Relaxed structures from a DFT study of one Zr atom on free-standing graphene with a divacancy whose 4 rim atoms are replaced by N and O in turn

They can include metastable forms and reference structures, such as a clean host or a free molecule. Learned potentials proposed many of the starting structures, and made any amorphous part.

A slab (C66N2O2Zr, net moment 2 μB), relaxed in r2SCAN+rVV10:
71
Lattice="14.7285 0 0 -7.3642 12.7552 0 0 0 14" pbc="T T F"
O -0.097 1.843 6.002
C 0.827 2.546 6.703
C 1.991 1.83 7.121
N 1.922 0.46 7.226
C 0.652 3.907 7.155
C -0.602 4.55 7.417
C 1.858 4.617 7.404
C 3.144 2.532 7.48
C 3.102 3.934 7.505
C -0.622 5.98 7.523
C -4.317 12.465 7.488
C 4.286 0.368 7.619
Zr -0.166 0.71 7.636
C 4.326 1.794 7.645
C 1.834 6.021 7.565
C -1.852 6.706 7.627
C 0.596 6.714 7.554
C -4.384 11.031 7.614
C -1.811 3.798 7.695
C 4.314 4.625 7.683
C -3.072 5.989 7.69
C 4.295 6.032 7.73
C 3.056 6.725 7.691
C 10.427 6.721 7.737
C -1.866 8.133 7.657
C 0.584 8.13 7.654
C -4.319 8.153 7.708
C -0.644 8.844 7.673
C 1.81 8.836 7.741
C -3.104 8.865 7.678
C 9.168 8.88 7.738
C -5.579 10.282 7.693
C -3.13 10.292 7.664
C -0.652 10.265 7.733
C -1.886 10.984 7.704
C -1.862 12.399 7.73
C 6.731 0.347 7.829
C 5.541 2.49 7.773
C 5.534 3.906 7.777
C 6.759 4.608 7.841
C 11.681 4.556 7.752
C 6.747 6.022 7.825
C 9.205 6.011 7.809
C 5.519 6.73 7.798
C 7.972 6.734 7.817
C 3.04 8.135 7.757
C 5.499 8.142 7.815
C 7.952 8.142 7.793
C 4.268 8.838 7.82
C 6.723 8.851 7.811
C 6.687 10.249 7.816
C 1.808 10.252 7.821
C 0.575 10.968 7.813
O 7.895 10.985 7.76
C 9.179 0.339 7.946
C 6.755 1.768 7.851
C 9.202 1.753 7.946
C 10.439 2.448 7.947
C 12.94 2.393 7.942
C 7.979 2.473 7.904
C 7.984 3.891 7.885
C 10.447 3.868 7.873
C 9.215 4.595 7.867
C 4.26 10.246 7.868
C 3.032 10.949 7.888
C 5.485 10.965 7.867
C 0.588 12.387 7.875
N 5.456 12.354 7.878
C 11.619 0.301 7.977
C 11.676 1.734 7.998
C 3.04 12.374 7.957

A slab (C66N2O2Zr), relaxed in r2SCAN+rVV10:
71
Lattice="14.7285 0 0 -7.3642 12.7552 0 0 0 14" pbc="T T F"
C 5.529 3.896 6.345
C 4.306 4.61 6.327
C 6.76 4.593 6.349
C 1.839 6.044 6.334
C 4.294 6.02 6.313
C 3.067 6.735 6.314
C 5.523 6.711 6.33
C 3.056 8.145 6.325
C 4.287 8.835 6.348
C 1.833 8.86 6.344
C 9.222 0.348 6.416
C 6.745 0.354 6.396
C 4.294 1.791 6.412
C 6.761 1.769 6.386
C 9.236 1.759 6.421
C 3.079 2.514 6.407
C 5.527 2.481 6.375
C 7.996 2.469 6.39
C 0.63 3.943 6.435
C 3.075 3.921 6.353
C 7.99 3.883 6.376
C 10.457 3.875 6.418
C -0.599 4.64 6.445
C 1.855 4.636 6.361
C 9.218 4.59 6.388
C 11.667 4.604 6.417
C -3.068 6.025 6.394
C -0.615 6.041 6.393
C 6.75 6.004 6.35
C 9.211 6.005 6.387
C 7.977 6.714 6.388
C 10.43 6.73 6.392
C -1.85 6.751 6.39
C 0.611 6.752 6.355
C 5.506 8.119 6.355
C 7.961 8.116 6.438
C -4.306 8.152 6.416
C -1.857 8.166 6.39
C 0.602 8.162 6.352
C 6.731 8.813 6.428
C -3.096 8.88 6.419
C -0.629 8.873 6.378
C 4.283 10.242 6.402
C -0.635 10.287 6.391
C 1.834 10.275 6.374
C -1.875 10.997 6.422
C 0.601 10.987 6.386
C 3.067 10.965 6.409
C -1.861 12.408 6.418
C 0.617 12.402 6.395
C 3.095 12.389 6.449
C 4.267 0.366 6.452
C 11.736 1.731 6.534
C 1.852 1.808 6.515
C 10.48 2.453 6.453
C 0.669 2.558 6.515
C -1.821 3.902 6.472
C 9.183 8.853 6.468
C 6.692 10.198 6.508
C -3.118 10.303 6.454
C 5.509 10.948 6.509
C -4.374 11.025 6.535
C 11.706 0.292 6.554
C 12.908 2.518 6.556
C -5.546 10.238 6.553
C -4.344 12.464 6.557
N 1.85 0.44 6.691
O 7.921 10.881 6.749
N 5.511 12.316 6.687
O -0.559 1.875 6.755
Zr 7.362 12.754 7.687

A slab (C66N2O2Zr, net moment 2 μB), relaxed in r2SCAN+rVV10:
71
Lattice="14.7285 0 0 -7.3642 12.7552 0 0 0 14" pbc="T T F"
O -1.024 1.992 6.004
C 12.816 2.496 6.913
Zr -0.083 0.658 7.109
C 11.646 1.735 7.231
C -1.829 3.869 7.315
C 11.647 0.312 7.377
C 10.437 2.458 7.441
C 10.44 3.883 7.47
C -0.595 4.558 7.534
C 11.67 4.587 7.464
C -3.065 6.011 7.55
C 5.51 10.984 7.544
O 7.925 10.976 7.495
C 3.065 12.384 7.513
N 5.491 12.374 7.458
C 9.205 0.345 7.571
C 9.216 1.76 7.57
C 7.993 3.897 7.648
C 9.218 4.604 7.566
C -0.61 5.987 7.599
C 9.213 6.023 7.584
C -1.838 6.718 7.571
C 7.982 6.741 7.621
C 10.434 6.734 7.575
C -1.847 8.142 7.617
C 7.966 8.149 7.593
C -4.304 8.163 7.593
C -3.084 8.871 7.619
C 6.738 8.858 7.611
C 9.186 8.882 7.576
C -5.555 10.285 7.582
C 4.286 10.259 7.604
C 6.709 10.256 7.557
C 3.057 10.962 7.6
C 6.759 0.35 7.723
C 6.779 1.772 7.738
C 7.997 2.48 7.663
C 6.771 4.614 7.715
C 6.759 6.029 7.685
C 0.61 6.712 7.693
C 5.533 6.736 7.713
C 0.603 8.13 7.687
C 3.059 8.139 7.705
C 5.516 8.149 7.668
C -0.624 8.847 7.659
C 1.831 8.841 7.692
C 4.289 8.849 7.667
C -3.105 10.293 7.666
C -0.629 10.268 7.679
C 1.833 10.26 7.656
C -4.356 11.026 7.671
C -1.86 10.984 7.702
C 0.601 10.973 7.665
C 0.616 12.391 7.655
N 1.931 0.44 7.848
C 4.316 0.367 7.818
C 5.566 2.492 7.807
C 0.629 3.848 7.796
C 5.55 3.91 7.797
C 1.85 4.596 7.834
C 4.324 4.625 7.829
C 1.843 6.01 7.755
C 4.308 6.033 7.771
C 3.069 6.725 7.751
C -1.833 12.399 7.753
C -4.295 12.461 7.787
C 4.35 1.79 7.856
C 3.157 2.52 7.912
C 3.103 3.924 7.886
C 1.951 1.819 7.984
C 0.694 2.444 7.996

A slab (C66N2O2Zr, net moment 2 μB), relaxed in r2SCAN+rVV10:
71
Lattice="14.7285 0 0 -7.3642 12.7552 0 0 0 14" pbc="T T F"
O -0.105 1.846 6.019
C 0.821 2.547 6.718
C 1.988 1.83 7.124
N 1.919 0.46 7.226
C 0.65 3.906 7.18
C -0.602 4.549 7.446
C 1.856 4.614 7.43
C 3.145 2.531 7.472
C 3.102 3.932 7.512
C -4.318 12.463 7.471
C 4.287 0.366 7.583
C 4.328 1.792 7.614
C -0.622 5.977 7.557
C 1.833 6.017 7.599
C 0.596 6.71 7.59
C -4.385 11.029 7.605
Zr -0.165 0.71 7.652
C 5.543 2.487 7.734
C -1.812 3.797 7.712
C 4.314 4.622 7.684
C -3.072 5.988 7.71
C 4.295 6.029 7.748
C -1.852 6.705 7.655
C 3.056 6.721 7.721
C -1.867 8.131 7.676
C 0.584 8.126 7.679
C -4.32 8.152 7.723
C -0.645 8.841 7.685
C -3.105 8.864 7.687
C -5.58 10.281 7.696
C -3.13 10.291 7.656
C -0.652 10.262 7.718
C -1.886 10.981 7.679
C -1.861 12.397 7.686
C 6.733 0.345 7.773
C 6.757 1.766 7.796
C 5.535 3.904 7.758
C 6.759 4.605 7.828
C 11.68 4.555 7.763
C 6.747 6.02 7.833
C 9.204 6.01 7.818
C 5.519 6.727 7.817
C 7.972 6.731 7.829
C 10.426 6.719 7.755
C 3.039 8.131 7.783
C 5.499 8.139 7.836
C 7.952 8.14 7.809
C 1.81 8.833 7.758
C 4.268 8.835 7.837
C 6.723 8.848 7.826
C 9.167 8.878 7.751
C 1.808 10.249 7.811
C 6.687 10.246 7.821
C 0.576 10.965 7.785
O 7.894 10.983 7.763
C 0.589 12.384 7.825
C 9.179 0.337 7.895
C 9.202 1.75 7.898
C 10.438 2.445 7.919
C 7.98 2.47 7.856
C 7.984 3.888 7.86
C 10.446 3.865 7.864
C 9.215 4.592 7.858
C 4.259 10.243 7.868
C 3.031 10.947 7.87
C 5.485 10.962 7.862
C 3.039 12.371 7.92
N 5.456 12.351 7.865
C 11.618 0.298 7.951
C 11.675 1.731 7.981
C 12.938 2.391 7.951

A slab (C66N2O2Zr, net moment 2 μB), relaxed in r2SCAN+rVV10:
71
Lattice="14.7285 0 0 -7.3642 12.7552 0 0 0 14" pbc="T T F"
O 7.443 10.914 6.016
C 6.526 10.218 6.731
C 6.704 8.86 7.194
C 5.367 10.936 7.154
N 5.436 12.307 7.245
C 7.96 8.219 7.445
C 11.675 0.305 7.5
C 5.501 8.153 7.458
C 4.215 10.237 7.524
C 11.743 1.74 7.618
C 6.763 6.057 7.6
C 9.211 6.064 7.648
C 5.526 6.75 7.621
C 7.981 6.79 7.557
C 4.258 8.837 7.558
Zr 7.525 12.06 7.641
C 3.073 12.402 7.635
C 9.221 0.372 7.739
C 9.246 1.787 7.713
C 8.012 2.506 7.746
C 10.489 2.478 7.671
C 12.939 2.488 7.692
C -1.808 3.891 7.74
C 8.004 3.927 7.698
C 10.464 3.905 7.687
C 6.776 4.641 7.692
C 9.226 4.637 7.676
C 11.679 4.617 7.713
C -3.067 6.05 7.744
C 4.304 6.046 7.745
C 10.432 6.781 7.7
C 3.046 8.146 7.733
C 9.171 8.971 7.705
C 3.034 10.977 7.676
O -0.535 1.786 7.753
C 6.784 1.803 7.821
C 0.673 2.522 7.815
C 5.552 2.519 7.836
C 0.636 3.92 7.824
C 3.091 3.933 7.848
C 5.55 3.935 7.776
C -0.592 4.628 7.802
C 1.86 4.629 7.844
C 4.32 4.636 7.8
C -0.613 6.037 7.832
C 1.84 6.04 7.838
C 3.065 6.739 7.781
C -1.845 6.759 7.817
C -4.321 8.214 7.756
C 1.825 8.865 7.814
C 1.818 10.281 7.801
C 0.628 12.423 7.832
N 1.905 0.418 7.859
C 4.32 0.397 7.942
C 6.771 0.384 7.873
C 1.875 1.806 7.861
C 4.328 1.821 7.889
C 3.1 2.525 7.876
C 0.612 6.748 7.855
C -1.855 8.176 7.871
C 0.6 8.163 7.868
C -3.088 8.903 7.869
C -0.625 8.88 7.895
C -3.079 10.323 7.934
C -0.62 10.298 7.905
C -5.58 10.379 7.942
C -1.842 11.018 7.934
C 0.604 11.003 7.86
C -1.82 12.431 7.933
C -4.316 11.037 7.984
C -4.259 12.47 7.958
